Relaxed surfaces of PLi5Se4Cl2 (Cm)

Miller indices refer to the conventional cell with roughly a = 6.9 Å, b = 12.0 Å, c = 6.9 Å, beta = 109.5°. A slab's termination, or an adsorbate's site, needn't be the most stable one. Unless it was free, the lattice is the bulk crystal's, which may come from another functional.

A (021) slab (6 Cl, 15 Li, 3 P and 12 Se atoms), relaxed in r2SCAN+rVV10 with the first 15 atoms held:
36
Lattice="6.755 0 0 1.4069 8.8135 0 0 0 27.7383" pbc="T T F"
Li 5.651 6.487 11.421
Li 3.324 1.222 11.925
Se 1.312 7.215 12.092
Se 5.671 1.82 12.788
Li 2.547 5.161 12.926
Cl 4.766 5.583 13.367
P 6.707 0.028 13.587
Se 2.062 0.526 14.046
Li 5.924 3.836 14.366
Cl 1.388 4.311 14.75
Li 4.731 7.285 14.916
Se 7.078 8.195 15.44
Li 2.273 2.448 15.813
Li 1.354 5.996 16.317
Se 4.689 3.176 16.483
Se 3.168 2.653 7.656
Li 0.681 3.506 8.002
Se 2.087 5.805 8.579
Li 4.427 0.797 8.76
Cl 6.696 1.078 8.906
P 3.355 4.147 9.239
Se 5.501 4.675 9.568
Li 2.452 8.007 9.845
Cl 4.718 8.365 10.354
Li 6.745 2.64 10.641
Se 2.409 3.386 11.15
Se 3.657 6.677 17.178
Li 6.164 1.026 17.321
Cl 1.552 1.681 17.943
P 4.65 4.853 17.949
Se 6.714 5.506 18.443
Li 3.748 2.057 18.649
Li 5.304 7.538 18.93
Li 1.326 3.604 19.182
Cl 5.164 0.489 19.352
Se 3.71 4.262 19.841

A (11-2) slab (8 Cl, 20 Li, 4 P and 16 Se atoms), relaxed in r2SCAN+rVV10 with the first 23 atoms held:
48
Lattice="6.8561 0 0 -1.1715 11.955 0 0 0 28.2392" pbc="T T F"
Li -0.13 3.158 11.306
Se 1.226 5.334 11.492
Li 1.135 10.266 11.64
Cl 3.433 0.248 12.166
P 3.304 4.923 12.153
Se 4.344 6.833 12.581
Li 4.502 11.926 12.712
Cl -0.124 1.939 13.258
Li -0.123 6.414 13.409
Li 2.091 1.387 13.677
Se 0.833 8.781 13.718
Se 3.281 3.69 13.986
Li 3.198 8.096 14.495
Se 4.554 10.271 14.681
Li 5.634 3.249 14.83
P -0.224 9.861 15.343
Cl -0.095 5.185 15.355
Se 0.815 11.771 15.77
Li 2.145 4.908 15.902
Cl 3.204 6.877 16.448
Li 3.205 11.352 16.599
Se 5.332 1.764 16.908
Li 5.418 6.325 16.867
Se -0.136 11.081 7.299
Li 2.241 10.743 8.169
Se 4.881 0.736 8.31
Cl 5.808 7.178 8.845
Li -0.219 9.245 8.886
P 0.038 0.17 8.958
Li 1.092 6.709 9.434
Se 1.119 1.989 9.481
Cl 2.113 8.893 9.744
Li 3.486 1.609 10.241
Li 4.378 8.2 10.361
Se 4.376 3.964 10.523
Se 5.611 10.664 10.742
Se -0.295 8.682 17.233
Li 0.959 1.367 17.468
Li 2.14 8.356 17.758
Se 2.282 3.484 18.1
P 4.407 2.995 18.585
Li 5.512 10.533 18.637
Cl 3.213 10.179 18.682
Se 5.634 4.776 18.916
Cl 0.992 0.269 19.618
Li 3.255 0.005 19.662
Li 0.221 2.742 19.88
Se 4.575 1.904 20.476
